Relaxed structures from a DFT study of P substituting for Al at the Σ5 (310)[001] symmetric tilt grain boundary in CsCl-type NiAl

They can include metastable forms and reference structures, such as a clean host or a free molecule. Learned potentials proposed many of the starting structures, and made any amorphous part.

A periodic cell (Al83Ni84P), relaxed in r2SCAN with the first 24 atoms held:
168
Lattice="8.5913 0 0 0 9.056 0 0 0 26.1439" pbc="T T T"
Ni 0 1.01 0
Ni 2.864 1.01 0
Ni 5.728 1.01 0
Al 1.432 5.395 0
Al 4.296 5.395 0
Al 7.159 5.395 0
Ni 0 7.196 1.179
Ni 2.864 7.196 1.179
Ni 5.728 7.196 1.179
Al 1.432 2.71 1.275
Al 4.296 2.71 1.275
Al 7.159 2.71 1.275
Al 1.432 0.002 1.853
Al 4.296 0.002 1.853
Al 7.159 0.002 1.853
Al 1.432 0.002 24.291
Al 4.296 0.002 24.291
Al 7.159 0.002 24.291
Al 1.432 2.71 24.869
Al 4.296 2.71 24.869
Al 7.159 2.71 24.869
Ni 0 7.196 24.965
Ni 2.864 7.196 24.965
Ni 5.728 7.196 24.965
Ni 0 4.574 2.012
Ni 2.865 4.574 2.011
Ni 5.728 4.574 2.012
Al 1.433 6.35 2.917
Al 4.297 6.35 2.917
Al 7.159 6.349 2.917
Ni 2.865 1.771 2.976
Ni 5.727 1.771 2.977
Ni 8.59 1.771 2.976
Ni 2.867 8.185 3.744
Ni 5.729 8.185 3.741
Ni 8.59 8.184 3.744
Al 1.433 3.629 3.855
Al 4.298 3.63 3.858
Al 7.159 3.63 3.858
Ni 2.868 5.457 4.723
Ni 5.729 5.462 4.73
Ni 8.59 5.457 4.723
Al 1.433 0.902 4.756
Al 4.299 0.902 4.758
Al 7.157 0.901 4.758
Al 1.433 7.288 5.598
Al 4.3 7.288 5.606
Al 7.159 7.288 5.605
Ni 2.869 2.713 5.686
Ni 5.729 2.716 5.695
Ni 8.589 2.713 5.686
Al 1.434 4.55 6.526
Al 4.302 4.559 6.543
Al 7.157 4.559 6.543
Ni 0 0.015 6.567
Ni 2.867 0.015 6.567
Ni 5.729 0.018 6.58
Ni 0.006 6.386 7.402
Ni 2.861 6.386 7.402
Ni 5.73 6.4 7.425
Al 1.434 1.814 7.497
Al 4.295 1.814 7.503
Al 7.164 1.814 7.503
Ni 0.003 3.66 8.343
Ni 2.864 3.66 8.343
Ni 5.73 3.654 8.36
Al 1.434 8.189 8.371
Al 4.273 8.184 8.388
Al 7.187 8.184 8.389
Al 1.435 5.464 9.19
Al 4.29 5.477 9.235
Al 7.17 5.478 9.236
Ni 0.011 0.915 9.365
Ni 2.857 0.915 9.365
Ni 5.73 0.913 9.351
Ni 5.73 7.318 10.125
Al 1.435 2.767 10.159
Al 4.285 2.774 10.159
Al 7.176 2.774 10.16
Ni 0.089 7.29 10.258
Ni 2.784 7.291 10.257
Ni 5.731 4.519 11.055
Ni 0.071 4.59 11.099
Ni 2.799 4.59 11.099
Al 4.307 0.044 11.239
Al 7.154 0.045 11.239
Al 1.435 0.089 11.271
P 1.437 6.374 11.796
Al 4.341 6.366 11.822
Al 7.121 6.366 11.822
Ni 2.881 1.928 11.889
Ni 5.73 1.926 11.883
Ni 8.58 1.929 11.89
Al 1.436 3.595 13.122
Al 4.302 3.686 13.08
Al 7.161 3.687 13.08
Ni 2.896 8.061 13.06
Ni 5.731 8.061 13.084
Ni 8.566 8.062 13.061
Ni 2.887 1.823 14.25
Ni 5.732 1.835 14.241
Ni 8.576 1.823 14.25
Al 1.436 6.296 14.225
Al 4.314 6.32 14.35
Al 7.15 6.319 14.35
Al 1.436 9.031 14.915
Al 4.304 9.027 14.939
Al 7.159 9.027 14.939
Ni 0.022 4.476 15.066
Ni 2.85 4.476 15.067
Ni 5.732 4.457 15.099
Al 1.436 2.687 15.976
Al 4.298 2.695 15.983
Al 7.165 2.695 15.984
Ni 0.032 7.254 15.99
Ni 2.839 7.254 15.99
Ni 5.732 7.263 16.044
Ni 0.006 0.859 16.799
Ni 2.865 0.858 16.799
Ni 5.731 0.863 16.814
Al 1.435 5.421 16.909
Al 4.295 5.42 16.922
Al 7.167 5.42 16.922
Ni 0.009 3.606 17.785
Ni 2.861 3.607 17.785
Ni 5.73 3.598 17.794
Al 1.435 8.143 17.792
Al 4.288 8.141 17.793
Al 7.173 8.141 17.794
Al 1.435 1.776 18.654
Al 4.294 1.774 18.655
Al 7.167 1.775 18.655
Ni 0.008 6.343 18.746
Ni 2.861 6.343 18.746
Ni 5.73 6.348 18.743
Al 1.434 4.514 19.604
Al 4.296 4.517 19.602
Al 7.163 4.517 19.602
Ni 0.004 9.04 19.596
Ni 2.864 9.04 19.595
Ni 5.73 9.043 19.594
Ni 0.002 2.687 20.461
Ni 2.866 2.687 20.461
Ni 5.729 2.688 20.455
Al 4.297 7.258 20.548
Al 7.162 7.258 20.548
Al 1.433 7.257 20.55
Al 1.433 0.883 21.399
Al 4.297 0.882 21.397
Al 7.16 0.883 21.397
Ni 0.002 5.432 21.417
Ni 2.865 5.432 21.418
Ni 5.729 5.435 21.41
Al 1.433 3.614 22.289
Al 4.297 3.615 22.287
Al 7.16 3.615 22.287
Ni 0.001 8.169 22.403
Ni 2.865 8.169 22.404
Ni 5.728 8.171 22.405
Ni -0.001 1.764 23.172
Ni 2.865 1.763 23.172
Ni 5.728 1.765 23.169
Al 1.432 6.337 23.229
Al 4.297 6.338 23.227
Al 7.159 6.338 23.227
Ni 2.865 4.569 24.133
Ni 5.728 4.568 24.132
Ni 8.59 4.568 24.133

A periodic cell (Al83Ni84P), relaxed in r2SCAN with the first 24 atoms held:
168
Lattice="8.5913 0 0 0 9.056 0 0 0 26.1439" pbc="T T T"
Ni 0 1.01 0
Ni 2.864 1.01 0
Ni 5.728 1.01 0
Al 1.432 5.395 0
Al 4.296 5.395 0
Al 7.159 5.395 0
Ni 0 7.196 1.179
Ni 2.864 7.196 1.179
Ni 5.728 7.196 1.179
Al 1.432 2.71 1.275
Al 4.296 2.71 1.275
Al 7.159 2.71 1.275
Al 1.432 0.002 1.853
Al 4.296 0.002 1.853
Al 7.159 0.002 1.853
Al 1.432 0.002 24.291
Al 4.296 0.002 24.291
Al 7.159 0.002 24.291
Al 1.432 2.71 24.869
Al 4.296 2.71 24.869
Al 7.159 2.71 24.869
Ni 0 7.196 24.965
Ni 2.864 7.196 24.965
Ni 5.728 7.196 24.965
Ni 0 4.574 2.004
Ni 2.864 4.574 2.005
Ni 5.728 4.574 2.004
Al 1.432 6.347 2.909
Al 4.296 6.347 2.908
Al 7.16 6.347 2.908
Ni 0 1.773 2.965
Ni 2.864 1.773 2.965
Ni 5.728 1.773 2.966
Ni 0.002 8.182 3.734
Ni 2.865 8.182 3.734
Ni 5.729 8.182 3.732
Al 1.433 3.631 3.844
Al 4.297 3.629 3.845
Al 7.16 3.629 3.845
Al 1.433 0.902 4.732
Al 4.295 0.901 4.734
Al 7.161 0.901 4.734
Ni 0.001 5.457 4.715
Ni 2.865 5.456 4.716
Ni 5.729 5.455 4.711
Al 1.433 7.281 5.586
Al 4.299 7.281 5.58
Al 7.159 7.281 5.58
Ni 0.004 2.709 5.668
Ni 2.863 2.71 5.668
Ni 5.729 2.707 5.67
Ni 0.007 0.01 6.529
Ni 2.86 0.01 6.529
Ni 5.729 0.015 6.529
Al 1.433 4.548 6.515
Al 4.298 4.546 6.512
Al 7.16 4.547 6.512
Ni 2.868 6.374 7.378
Ni 5.73 6.373 7.383
Ni 8.59 6.375 7.378
Al 1.434 1.798 7.475
Al 4.292 1.801 7.47
Al 7.167 1.801 7.47
Ni 2.868 3.648 8.307
Ni 5.73 3.643 8.309
Ni 8.59 3.648 8.307
Al 4.3 8.183 8.318
Al 7.16 8.183 8.318
Al 1.435 8.187 8.362
Al 1.434 5.462 9.204
Al 4.305 5.45 9.209
Al 7.156 5.451 9.209
Ni 2.881 0.902 9.313
Ni 5.729 0.895 9.319
Ni 8.578 0.901 9.314
Al 1.434 2.749 10.093
Al 4.315 2.759 10.104
Al 7.147 2.757 10.107
Ni 2.914 7.259 10.059
Ni 5.731 7.301 10.098
Ni 8.548 7.261 10.058
Ni 0.011 4.531 11.053
Ni 2.859 4.533 11.05
Ni 5.731 4.519 11.074
Al 4.27 0.006 11.201
Al 7.188 0.005 11.201
Ni 8.577 1.945 11.818
Ni 2.885 1.954 11.817
Al 4.295 6.381 11.809
Al 7.169 6.383 11.808
Al 1.435 6.471 11.756
Ni 5.729 1.879 11.855
P 1.441 0.67 12.799
Al 4.296 3.621 13.076
Al 7.169 3.619 13.075
Al 1.436 3.703 13.062
Ni 5.732 8.077 13.085
Ni 0.007 8.026 13.156
Ni 2.867 8.019 13.159
Ni 5.732 1.779 14.242
Ni 0.033 1.745 14.252
Ni 2.842 1.749 14.252
Al 1.437 6.282 14.362
Al 4.314 6.294 14.365
Al 7.153 6.296 14.364
Al 4.329 8.983 15.016
Al 7.136 8.983 15.016
Ni 0.009 4.417 15.085
Ni 2.865 4.417 15.085
Ni 5.734 4.422 15.081
Al 1.437 8.949 15.165
Al 1.437 2.657 16.014
Al 4.308 2.657 15.992
Al 7.158 2.656 15.991
Ni 2.884 7.204 16.085
Ni 5.733 7.206 16.1
Ni 8.581 7.204 16.086
Ni 2.896 0.849 16.866
Ni 5.732 0.843 16.866
Ni 8.568 0.849 16.865
Al 1.436 5.37 16.945
Al 4.301 5.365 16.943
Al 7.163 5.365 16.943
Ni -0.001 3.558 17.813
Ni 2.873 3.557 17.812
Ni 5.731 3.557 17.811
Al 1.436 8.114 17.855
Al 4.301 8.114 17.85
Al 7.162 8.114 17.851
Al 1.435 1.745 18.693
Al 4.301 1.749 18.702
Al 7.161 1.749 18.702
Ni 0.003 6.305 18.767
Ni 2.868 6.306 18.767
Ni 5.73 6.305 18.771
Al 1.435 4.485 19.62
Al 4.298 4.485 19.623
Al 7.162 4.485 19.623
Ni 0.002 9.016 19.646
Ni 2.867 9.016 19.647
Ni 5.73 9.017 19.647
Ni 0.004 2.669 20.489
Ni 2.864 2.668 20.489
Ni 5.73 2.669 20.489
Al 1.434 7.23 20.569
Al 4.298 7.231 20.57
Al 7.161 7.231 20.569
Al 1.433 0.869 21.426
Al 4.297 0.87 21.427
Al 7.161 0.87 21.427
Ni 0.003 5.414 21.425
Ni 2.864 5.414 21.425
Ni 5.729 5.413 21.424
Al 1.433 3.606 22.304
Al 4.296 3.606 22.303
Al 7.161 3.606 22.303
Ni 0.001 8.156 22.412
Ni 2.865 8.156 22.413
Ni 5.729 8.156 22.413
Ni 0 1.759 23.185
Ni 2.864 1.759 23.185
Ni 5.728 1.759 23.184
Al 1.433 6.328 23.237
Al 4.296 6.327 23.236
Al 7.16 6.327 23.236
Ni 0.001 4.566 24.142
Ni 2.864 4.567 24.142
Ni 5.728 4.566 24.141

A periodic cell (Al83Ni84P), relaxed in r2SCAN with the first 24 atoms held:
168
Lattice="8.5913 0 0 0 9.056 0 0 0 26.1439" pbc="T T T"
Ni 0 1.01 0
Ni 2.864 1.01 0
Ni 5.728 1.01 0
Al 1.432 5.395 0
Al 4.296 5.395 0
Al 7.159 5.395 0
Ni 0 7.196 1.179
Ni 2.864 7.196 1.179
Ni 5.728 7.196 1.179
Al 1.432 2.71 1.275
Al 4.296 2.71 1.275
Al 7.159 2.71 1.275
Al 1.432 0.002 1.853
Al 4.296 0.002 1.853
Al 7.159 0.002 1.853
Al 1.432 0.002 24.291
Al 4.296 0.002 24.291
Al 7.159 0.002 24.291
Al 1.432 2.71 24.869
Al 4.296 2.71 24.869
Al 7.159 2.71 24.869
Ni 0 7.196 24.965
Ni 2.864 7.196 24.965
Ni 5.728 7.196 24.965
Ni 0 4.574 2.012
Ni 2.864 4.574 2.012
Ni 5.728 4.573 2.01
Al 1.432 6.346 2.921
Al 4.297 6.344 2.92
Al 7.159 6.344 2.92
Ni 2.868 1.773 2.965
Ni 5.727 1.776 2.969
Ni 8.587 1.773 2.965
Ni 2.871 8.183 3.739
Ni 5.729 8.183 3.735
Ni 8.586 8.183 3.739
Al 1.432 3.632 3.855
Al 4.299 3.631 3.858
Al 7.157 3.631 3.858
Al 1.432 0.903 4.728
Al 4.307 0.908 4.745
Al 7.15 0.908 4.745
Ni 2.868 5.449 4.739
Ni 5.729 5.449 4.737
Ni 8.59 5.449 4.739
Al 1.433 7.283 5.588
Al 4.308 7.284 5.597
Al 7.15 7.283 5.597
Ni 2.869 2.712 5.675
Ni 5.729 2.725 5.704
Ni 8.589 2.712 5.675
Ni 2.876 0.015 6.518
Ni 8.581 0.015 6.518
Ni 5.73 0.028 6.571
Al 1.434 4.548 6.553
Al 4.28 4.544 6.563
Al 7.178 4.543 6.563
Al 1.433 1.788 7.428
Ni 2.87 6.406 7.394
Ni 5.729 6.376 7.414
Ni 8.587 6.405 7.394
Al 4.288 1.815 7.502
Al 7.171 1.816 7.503
Ni 5.729 3.653 8.346
Al 1.434 8.215 8.334
Ni 0.08 3.596 8.442
Ni 2.788 3.596 8.442
Al 4.288 8.207 8.362
Al 7.173 8.207 8.362
Al 1.435 5.54 9.198
Al 4.285 5.465 9.229
Al 7.175 5.465 9.229
Ni 5.73 0.896 9.359
Ni 0.084 0.989 9.385
Ni 2.783 0.989 9.384
P 1.435 2.744 10.114
Ni 5.731 7.319 10.137
Ni 0.012 7.351 10.128
Ni 2.86 7.35 10.127
Al 4.348 2.746 10.164
Al 7.112 2.746 10.163
Ni 0.091 4.438 11.009
Ni 2.781 4.438 11.009
Ni 5.73 4.527 11.07
Al 4.276 0.046 11.259
Al 7.185 0.046 11.259
Al 1.435 9.026 11.314
Ni 0.117 1.975 11.793
Ni 2.751 1.975 11.792
Al 1.436 6.335 11.806
Al 4.277 6.346 11.796
Al 7.186 6.346 11.796
Ni 5.731 1.885 11.903
Al 1.437 3.693 13.147
Al 4.29 3.651 13.061
Al 7.173 3.651 13.06
Ni 2.88 8.002 13.105
Ni 8.583 8.002 13.105
Ni 5.732 8.051 13.071
Ni 2.875 1.799 14.186
Ni 5.732 1.817 14.25
Ni 8.589 1.8 14.187
Al 4.31 6.311 14.348
Al 7.154 6.311 14.348
Al 1.437 6.312 14.359
Al 1.436 9.016 14.936
Al 4.306 9.015 14.942
Al 7.158 9.015 14.942
Ni 5.732 4.441 15.077
Ni 2.88 4.455 15.096
Ni 8.584 4.455 15.096
Al 1.436 2.669 15.951
Al 4.292 2.672 15.969
Al 7.171 2.672 15.969
Ni -0.001 7.252 16.047
Ni 2.873 7.252 16.047
Ni 5.732 7.254 16.054
Ni 0.007 0.852 16.798
Ni 2.864 0.852 16.798
Ni 5.731 0.855 16.815
Al 1.435 5.405 16.93
Al 4.303 5.403 16.929
Al 7.16 5.403 16.929
Ni 0.006 3.579 17.782
Ni 2.865 3.579 17.782
Ni 5.731 3.576 17.787
Al 1.435 8.138 17.813
Al 4.297 8.139 17.817
Al 7.165 8.139 17.816
Al 1.435 1.762 18.654
Al 4.295 1.763 18.659
Al 7.166 1.763 18.659
Ni 0.003 6.336 18.757
Ni 2.866 6.335 18.757
Ni 5.73 6.334 18.755
Al 1.434 4.503 19.601
Al 4.297 4.503 19.601
Al 7.162 4.503 19.601
Ni 0.005 9.035 19.618
Ni 2.863 9.035 19.618
Ni 5.73 9.039 19.611
Ni 0.003 2.679 20.459
Ni 2.865 2.679 20.459
Ni 5.73 2.679 20.46
Al 1.434 7.249 20.557
Al 4.298 7.251 20.556
Al 7.16 7.251 20.556
Al 1.433 0.88 21.408
Al 4.297 0.88 21.406
Al 7.161 0.88 21.406
Ni 0.001 5.425 21.413
Ni 2.865 5.425 21.413
Ni 5.729 5.425 21.412
Al 1.433 3.611 22.288
Al 4.297 3.61 22.288
Al 7.16 3.61 22.288
Ni 0.001 8.166 22.408
Ni 2.865 8.166 22.408
Ni 5.729 8.167 22.407
Ni 0 1.764 23.175
Ni 2.865 1.764 23.175
Ni 5.728 1.764 23.174
Al 1.432 6.334 23.229
Al 4.297 6.334 23.228
Al 7.16 6.334 23.228
Ni 0 4.567 24.132
Ni 2.864 4.567 24.132
Ni 5.728 4.567 24.133

A periodic cell (Al83Ni84P), relaxed in r2SCAN with the first 24 atoms held:
168
Lattice="8.5913 0 0 0 9.056 0 0 0 26.1439" pbc="T T T"
Ni 0 1.01 0
Ni 2.864 1.01 0
Ni 5.728 1.01 0
Al 1.432 5.395 0
Al 4.296 5.395 0
Al 7.159 5.395 0
Ni 0 7.196 1.179
Ni 2.864 7.196 1.179
Ni 5.728 7.196 1.179
Al 1.432 2.71 1.275
Al 4.296 2.71 1.275
Al 7.159 2.71 1.275
Al 1.432 0.002 1.853
Al 4.296 0.002 1.853
Al 7.159 0.002 1.853
Al 1.432 0.002 24.291
Al 4.296 0.002 24.291
Al 7.159 0.002 24.291
Al 1.432 2.71 24.869
Al 4.296 2.71 24.869
Al 7.159 2.71 24.869
Ni 0 7.196 24.965
Ni 2.864 7.196 24.965
Ni 5.728 7.196 24.965
Ni 0 4.572 2.007
Ni 2.865 4.572 2.007
Ni 5.728 4.572 2.007
Al 1.432 6.341 2.917
Al 4.296 6.341 2.916
Al 7.16 6.341 2.916
Ni -0.001 1.77 2.97
Ni 2.864 1.769 2.97
Ni 5.727 1.766 2.966
Ni 0.001 8.172 3.741
Ni 2.865 8.172 3.741
Ni 5.728 8.171 3.74
Al 1.433 3.624 3.849
Al 7.158 3.623 3.85
Al 4.298 3.623 3.85
Al 1.433 0.888 4.736
Al 4.298 0.89 4.737
Al 7.158 0.89 4.737
Ni 0 5.441 4.73
Ni 2.867 5.441 4.73
Ni 5.729 5.441 4.727
Al 1.433 7.261 5.6
Al 4.297 7.262 5.598
Al 7.16 7.262 5.598
Ni 2.869 2.696 5.665
Ni 5.729 2.7 5.679
Ni 8.589 2.696 5.665
Ni 5.729 0 6.533
Al 1.433 4.528 6.535
Al 4.301 4.528 6.54
Al 7.157 4.528 6.54
Ni 2.87 9.052 6.53
Ni 8.588 9.052 6.53
Ni 0.001 6.349 7.416
Ni 2.866 6.349 7.416
Ni 5.729 6.355 7.406
Al 1.433 1.786 7.463
Al 4.303 1.793 7.482
Al 7.156 1.793 7.482
Ni 2.867 3.616 8.331
Ni 8.59 3.616 8.33
Al 1.434 8.17 8.33
Al 4.308 8.168 8.335
Al 7.152 8.168 8.334
Ni 5.73 3.624 8.371
Al 4.28 5.423 9.246
Al 7.18 5.422 9.247
Ni 2.879 0.894 9.327
Ni 5.73 0.892 9.35
Ni 8.579 0.893 9.326
Al 1.433 5.424 9.253
Al 1.434 2.704 10.083
Ni 2.879 7.305 10.09
Ni 5.732 7.27 10.116
Ni 8.582 7.306 10.09
Al 4.283 2.73 10.173
Al 7.178 2.732 10.175
Ni 5.728 4.487 11.062
Al 1.435 -0.001 11.182
Al 4.294 0.007 11.226
Al 7.166 0.006 11.226
Ni 0.107 4.43 11.237
Ni 2.771 4.434 11.225
Al 4.288 6.339 11.801
Al 7.175 6.338 11.801
Al 1.436 6.418 11.783
Ni 0.061 1.884 11.891
Ni 2.806 1.886 11.892
Ni 5.729 1.861 11.888
P 1.435 3.481 13.072
Al 4.345 3.646 13.073
Al 7.114 3.643 13.072
Ni 0.014 8.048 13.073
Ni 2.859 8.045 13.071
Ni 5.732 8.038 13.073
Ni 0.064 1.881 14.256
Ni 2.81 1.885 14.258
Ni 5.731 1.86 14.26
Al 4.289 6.34 14.346
Al 7.178 6.337 14.346
Al 1.438 6.419 14.364
Al 4.295 0.005 14.921
Al 7.168 0.005 14.921
Ni 0.115 4.427 14.899
Ni 2.775 4.434 14.923
Al 1.437 9.055 14.964
Ni 5.729 4.486 15.085
Al 4.285 2.73 15.974
Al 7.181 2.733 15.97
Ni 5.734 7.268 16.031
Al 1.436 2.704 16.063
Ni 2.88 7.304 16.059
Ni 8.584 7.306 16.058
Ni 2.881 0.893 16.82
Ni 5.733 0.891 16.797
Ni 8.581 0.894 16.821
Al 1.434 5.424 16.893
Al 4.281 5.423 16.9
Al 7.182 5.422 16.899
Ni 0.001 3.616 17.817
Ni 2.869 3.616 17.815
Ni 5.732 3.624 17.776
Al 1.435 8.169 17.816
Al 4.309 8.167 17.811
Al 7.153 8.167 17.812
Al 1.435 1.786 18.683
Al 4.304 1.793 18.663
Al 7.158 1.793 18.664
Ni 0.002 6.348 18.73
Ni 2.867 6.348 18.731
Ni 5.73 6.354 18.741
Ni 5.73 0.001 19.612
Al 1.434 4.527 19.61
Al 4.302 4.528 19.605
Al 7.158 4.528 19.605
Ni 2.871 9.052 19.615
Ni 8.589 9.052 19.615
Ni -0.001 2.696 20.48
Ni 2.869 2.697 20.479
Ni 5.73 2.701 20.465
Al 1.434 7.261 20.545
Al 4.298 7.262 20.547
Al 7.161 7.262 20.547
Al 1.433 0.889 21.409
Al 4.299 0.891 21.408
Al 7.159 0.891 21.408
Ni 0 5.441 21.415
Ni 2.867 5.44 21.414
Ni 5.729 5.441 21.417
Al 1.433 3.624 22.295
Al 4.298 3.623 22.294
Al 7.159 3.623 22.294
Ni 0.001 8.172 22.402
Ni 2.865 8.172 22.402
Ni 5.728 8.171 22.404
Ni -0.001 1.771 23.173
Ni 2.865 1.771 23.173
Ni 5.728 1.767 23.177
Al 1.433 6.341 23.228
Al 4.296 6.341 23.229
Al 7.16 6.341 23.229
Ni -0.001 4.572 24.137
Ni 2.865 4.572 24.138
Ni 5.728 4.573 24.137

A slab (Al83Ni84P, net moment 0.6 μB), relaxed in r2SCAN with the first 24 atoms held:
168
Lattice="8.5913 0 0 0 9.056 0 0 0 38.56" pbc="T T F"
Al 1.433 8.987 15.665
Al 4.297 8.987 15.665
Al 7.16 8.987 15.665
Al 1.433 2.622 16.239
Al 4.297 2.622 16.239
Al 7.16 2.622 16.239
Ni 0.001 7.125 16.329
Ni 2.865 7.125 16.329
Ni 5.728 7.125 16.329
Ni 0.001 0.925 17.533
Ni 2.865 0.925 17.533
Ni 5.728 0.925 17.533
Al 1.433 5.325 17.505
Al 4.297 5.325 17.505
Al 7.16 5.325 17.505
Ni 0.001 7.131 18.692
Ni 2.865 7.131 18.692
Ni 5.728 7.131 18.692
Al 1.433 2.632 18.786
Al 4.297 2.632 18.786
Al 7.16 2.632 18.786
Al 1.433 8.985 19.389
Al 4.297 8.985 19.389
Al 7.16 8.985 19.389
Al 1.434 8.825 6.5
Al 4.298 8.825 6.5
Al 7.162 8.825 6.5
Ni 0.001 4.574 6.643
Ni 2.865 4.574 6.643
Ni 5.729 4.575 6.643
Al 1.434 2.725 7.248
Al 4.298 2.725 7.248
Al 7.161 2.725 7.248
Ni 0.002 7.136 7.399
Ni 2.866 7.136 7.399
Ni 5.73 7.136 7.399
Ni 0.002 0.877 8.125
Ni 2.866 0.877 8.125
Ni 5.729 0.877 8.125
Al 1.434 5.374 8.339
Al 4.298 5.374 8.339
Al 7.161 5.374 8.339
Ni 0.002 3.506 9.208
Ni 2.866 3.506 9.209
Ni 5.73 3.506 9.209
Al 1.434 8.079 9.167
Al 4.298 8.079 9.167
Al 7.162 8.079 9.167
Al 1.434 1.692 10.019
Al 4.298 1.692 10.019
Al 7.162 1.692 10.019
Ni 0.002 6.283 10.15
Ni 2.865 6.283 10.15
Ni 5.729 6.283 10.15
Al 1.434 4.437 10.986
Al 4.298 4.437 10.986
Al 7.161 4.437 10.986
Ni 0.002 8.957 10.995
Ni 2.866 8.957 10.995
Ni 5.729 8.957 10.995
Ni 0.002 2.599 11.845
Ni 2.866 2.599 11.845
Ni 5.73 2.599 11.844
Al 1.433 7.179 11.937
Al 4.297 7.179 11.937
Al 7.161 7.179 11.937
Al 1.433 0.805 12.777
Al 4.297 0.805 12.777
Al 7.161 0.805 12.777
Ni 0.002 5.354 12.795
Ni 2.865 5.354 12.795
Ni 5.729 5.354 12.795
Al 1.434 3.539 13.663
Al 4.297 3.539 13.663
Al 7.161 3.539 13.663
Ni 0.002 8.096 13.777
Ni 2.866 8.096 13.777
Ni 5.729 8.096 13.777
Ni 0.001 1.692 14.533
Ni 2.865 1.692 14.533
Ni 5.729 1.693 14.532
Al 1.433 6.258 14.605
Al 4.297 6.258 14.604
Al 7.161 6.258 14.605
Ni 0.001 4.486 15.505
Ni 2.865 4.486 15.505
Ni 5.729 4.486 15.503
Ni 0.002 4.507 19.499
Ni 2.865 4.507 19.499
Ni 5.729 4.506 19.498
Al 1.433 6.27 20.427
Al 4.298 6.27 20.427
Al 7.161 6.27 20.427
Ni 0.002 1.699 20.488
Ni 2.864 1.699 20.488
Ni 5.729 1.698 20.486
Al 1.434 3.563 21.346
Al 4.297 3.562 21.344
Al 7.162 3.563 21.344
Ni 0.002 8.09 21.276
Ni 2.865 8.09 21.276
Ni 5.729 8.089 21.276
Ni 0.002 5.371 22.235
Ni 2.866 5.371 22.235
Ni 5.73 5.368 22.235
Al 1.434 0.814 22.255
Al 4.297 0.814 22.252
Al 7.162 0.813 22.252
Ni 0.001 2.646 23.15
Ni 2.869 2.645 23.15
Ni 5.731 2.643 23.144
Al 1.435 7.18 23.13
Al 4.301 7.179 23.132
Al 7.16 7.179 23.131
Al 4.302 4.463 24.049
Al 7.159 4.463 24.049
Al 1.435 4.462 24.05
Ni 2.871 8.974 24.059
Ni 5.731 8.976 24.056
Ni 8.59 8.974 24.059
Al 1.435 1.746 24.945
Al 4.302 1.745 24.943
Al 7.16 1.745 24.943
Ni 2.872 6.261 24.956
Ni 5.731 6.263 24.972
Ni 8.589 6.261 24.955
Al 1.435 8.067 25.844
Ni 2.878 3.56 25.851
Ni 5.731 3.555 25.858
Ni 8.584 3.56 25.851
Al 4.305 8.071 25.865
Al 7.158 8.071 25.866
Ni 2.878 0.861 26.737
Ni 5.731 0.867 26.744
Ni 8.585 0.861 26.738
Al 1.436 5.346 26.791
Al 4.307 5.348 26.809
Al 7.157 5.348 26.809
Al 1.436 2.688 27.655
Al 4.293 2.678 27.679
Al 7.172 2.678 27.68
Ni 0.006 7.142 27.657
Ni 2.866 7.142 27.656
Ni 5.733 7.145 27.681
Al 1.436 8.97 28.445
Al 4.292 8.978 28.527
Al 7.173 8.977 28.529
Ni 2.881 4.478 28.68
Ni 5.734 4.461 28.729
Ni 8.583 4.479 28.681
Ni 0.058 1.69 29.403
Ni 2.815 1.689 29.403
Ni 5.732 1.728 29.379
Al 1.436 6.295 29.547
Al 4.279 6.309 29.582
Al 7.186 6.31 29.586
Ni 5.731 8.117 30.218
Ni 0.099 8.2 30.276
Ni 2.778 8.197 30.272
Al 1.437 3.582 30.432
Al 4.269 3.472 30.47
Al 7.196 3.47 30.473
P 1.443 0.744 31.125
Al 4.358 0.704 31.262
Al 7.103 0.705 31.261
Ni 0.124 2.295 31.95
Ni 2.756 2.301 31.952
Ni 5.729 2.454 32.047
